Relaxed surfaces of Hf4Se (I-42d)

Miller indices refer to the conventional cell with roughly a = 8.3 Å, c = 6.1 Å. A slab's termination, or an adsorbate's site, needn't be the most stable one. Unless it was free, the lattice is the bulk crystal's, which may come from another functional.

A (101) slab (16 Hf and 4 Se atoms), relaxed in r2SCAN:
20
Lattice="6.6277 0 0 1.4172 6.4744 0 0 0 23.6326" pbc="T T F"
Se 7.991 6.42 7.258
Hf 4.387 1.327 7.87
Hf 6.315 4.414 8.341
Hf 2.903 4.568 8.433
Hf 1.56 1.892 8.56
Hf 6.27 0.374 10.227
Hf 4.876 6.065 10.228
Hf 4.316 2.767 10.297
Hf 0.994 4.043 10.912
Se 1.889 1.53 11.269
Se 5.209 4.202 12.363
Hf 2.945 5.613 12.721
Hf 3.482 2.095 13.335
Hf 6.768 2.253 13.405
Hf 6.818 6.149 13.406
Hf 4.926 4.601 15.072
Hf 2.024 3.86 15.2
Hf 1.445 0.495 15.292
Hf 4.873 1.719 15.763
Se 7.172 5.761 16.374

A (101) slab with H added as an adsorbate (1 H, 16 Hf and 4 Se atoms), relaxed in r2SCAN with the first 10 atoms held:
21
Lattice="6.6277 0 0 1.4172 6.4744 0 0 0 23.6326" pbc="T T F"
Se 7.991 6.42 6.008
Hf 4.387 1.327 6.62
Hf 6.315 4.414 7.091
Hf 2.903 4.568 7.183
Hf 1.56 1.892 7.31
Hf 6.27 0.374 8.977
Hf 4.316 2.767 9.047
Hf 4.876 6.065 8.978
Hf 0.994 4.043 9.662
Se 1.889 1.53 10.019
Se 5.193 4.214 11.119
Hf 2.921 5.614 11.456
Hf 3.457 2.085 12.126
Hf 6.743 2.244 12.13
Hf 6.812 6.132 12.169
Hf 4.848 4.575 13.837
Hf 1.923 3.895 13.879
Hf 1.39 0.484 14.022
Hf 4.965 1.723 14.556
Se 7.139 5.757 15.137
H 5.005 3.449 15.455

A (101) slab with H added as an adsorbate (1 H, 16 Hf and 4 Se atoms), relaxed in r2SCAN with the first 10 atoms held:
21
Lattice="6.6277 0 0 1.4172 6.4744 0 0 0 23.6326" pbc="T T F"
Se 7.991 6.42 6.008
Hf 4.387 1.327 6.62
Hf 6.315 4.414 7.091
Hf 2.903 4.568 7.183
Hf 1.56 1.892 7.31
Hf 6.27 0.374 8.977
Hf 4.316 2.767 9.047
Hf 4.876 6.065 8.978
Hf 0.994 4.043 9.662
Se 1.889 1.53 10.019
Se 5.199 4.21 11.105
Hf 2.934 5.614 11.474
Hf 3.458 2.114 12.117
Hf 6.763 2.249 12.124
Hf 6.807 6.149 12.171
Hf 4.915 4.572 13.796
Hf 1.427 0.497 14.046
Hf 1.973 3.879 13.979
Hf 4.963 1.744 14.505
H 3.378 5.184 14.969
Se 7.108 5.78 15.15

A (101) slab (24 Hf and 6 Se atoms), relaxed in r2SCAN:
30
Lattice="6.6277 0 0 1.4172 6.4744 0 0 0 28.5656" pbc="T T F"
Se 7.989 6.415 7.263
Hf 4.392 1.344 7.875
Hf 6.304 4.415 8.336
Hf 2.905 4.553 8.428
Hf 1.556 1.885 8.549
Hf 6.261 0.373 10.236
Hf 4.877 6.053 10.237
Hf 4.32 2.776 10.307
Hf 0.97 4.034 10.907
Se 1.895 1.526 11.251
Se 5.209 4.203 12.414
Hf 2.923 5.592 12.694
Hf 3.503 2.103 13.3
Hf 6.792 2.231 13.364
Hf 6.795 6.168 13.362
Hf 2.059 3.755 15.202
Hf 4.84 4.594 15.203
Hf 1.47 0.467 15.265
Hf 4.813 1.779 15.871
Se 7.098 5.723 16.152
Se 2.377 1.914 17.315
Hf 6.752 3.354 17.659
Hf 3.987 3.877 18.329
Hf 2.054 6.286 18.259
Hf 5.362 6.443 18.329
Hf 2.098 2.321 20.016
Hf 5.832 1.574 20.138
Hf 6.656 4.699 20.229
Hf 3.438 5.911 20.69
Se 4.343 3.481 21.303

A (001) slab (32 Hf and 8 Se atoms), relaxed in r2SCAN:
40
Lattice="8.3107 0 0 0 8.3107 0 0 0 27.3171" pbc="T T F"
Hf 7.803 2.184 7.885
Hf 0.508 6.126 7.885
Se 4.155 0 8.106
Hf 1.688 0.562 9.099
Hf 6.623 7.748 9.099
Hf 1.488 3.715 9.294
Hf 6.823 4.596 9.294
Se 4.155 4.155 9.43
Hf 4.709 1.637 10.376
Hf 3.602 6.674 10.376
Hf 7.748 1.639 10.76
Hf 0.563 6.671 10.76
Se 0 4.155 11.597
Hf 2.587 3.611 11.986
Hf 5.724 4.699 11.986
Hf 2.546 0.546 12.104
Hf 5.765 7.765 12.104
Se 0 0 12.972
Hf 4.72 2.496 13.531
Hf 3.591 5.815 13.531
Hf 7.746 2.496 13.786
Hf 0.564 5.815 13.786
Se 4.155 0 14.345
Hf 1.609 0.546 15.213
Hf 6.701 7.765 15.213
Hf 1.568 3.611 15.332
Hf 6.742 4.699 15.332
Se 4.155 4.155 15.72
Hf 4.718 1.639 16.557
Hf 3.593 6.671 16.557
Hf 7.757 1.637 16.941
Hf 0.554 6.674 16.941
Se 0 4.155 17.887
Hf 2.668 3.715 18.023
Hf 5.643 4.596 18.023
Hf 2.468 0.562 18.218
Hf 5.843 7.748 18.218
Se 0 0 19.211
Hf 4.663 2.184 19.432
Hf 3.647 6.126 19.432

A (112) slab (32 Hf and 8 Se atoms), relaxed in r2SCAN with the first 16 atoms held:
40
Lattice="6.6277 0 0 0 11.7531 0 0 0 25.6232" pbc="T T F"
Hf 0.561 1.403 10.919
Hf 3.875 7.412 10.919
Se 2.834 0 11.273
Hf 4.419 2.18 11.269
Hf 1.105 6.635 11.269
Se 6.148 8.815 11.273
Hf 0.514 3.697 12.688
Hf 3.828 5.118 12.688
Hf 1.112 10.218 12.935
Hf 4.426 10.35 12.935
Hf 2.458 1.535 13.636
Hf 5.771 7.28 13.636
Hf 6.316 0.759 13.986
Se 4.731 2.938 13.991
Se 1.417 5.877 13.991
Hf 3.002 8.056 13.986
Hf 3.786 10.222 7.605
Hf 0.473 10.346 7.605
Hf 5.353 1.506 8.345
Se 0.915 3.025 8.337
Se 4.229 5.789 8.337
Hf 2.039 7.309 8.345
Hf 2.459 0.779 8.717
Hf 5.773 8.036 8.717
Hf 1.919 9.584 10.016
Hf 5.232 10.984 10.016
Hf 2.546 4.311 10.118
Hf 5.859 4.504 10.118
Hf 5.67 9.587 15.459
Hf 2.356 10.981 15.459
Hf 6.324 4.339 15.606
Hf 3.01 4.476 15.606
Hf 4.438 1.511 16.264
Hf 1.124 7.304 16.264
Hf 1.505 2.151 16.641
Hf 4.819 6.663 16.641
Se 3.31 8.879 16.873
Se 6.624 11.689 16.873
Hf 4.532 3.823 17.95
Hf 1.218 4.992 17.95

A (100) slab (24 Hf and 6 Se atoms), relaxed in r2SCAN:
30
Lattice="6.1295 0 0 0 8.3107 0 0 0 26.5548" pbc="T T F"
Hf 2.266 0.462 8.003
Hf 2.331 3.693 8.003
Se 5.389 0.179 8.248
Se 5.338 3.977 8.248
Hf 0.794 6.237 8.939
Hf 3.803 6.23 8.939
Hf 3.813 2.046 9.86
Hf 0.784 2.11 9.86
Hf 2.162 4.655 10.909
Hf 2.435 7.811 10.909
Hf 5.26 4.686 11.377
Hf 5.467 7.78 11.377
Hf 3.839 1.604 12.82
Hf 0.758 2.552 12.82
Se 1.426 0 13.277
Se 3.171 4.155 13.277
Hf 0.758 5.759 13.734
Hf 3.839 6.707 13.734
Hf 5.467 0.53 15.178
Hf 5.26 3.625 15.178
Hf 2.435 0.5 15.646
Hf 2.162 3.655 15.646
Hf 0.784 6.201 16.694
Hf 3.813 6.265 16.694
Hf 0.794 2.074 17.615
Hf 3.803 2.081 17.615
Se 5.338 4.334 18.307
Se 5.389 8.132 18.307
Hf 2.331 4.617 18.551
Hf 2.266 7.849 18.551
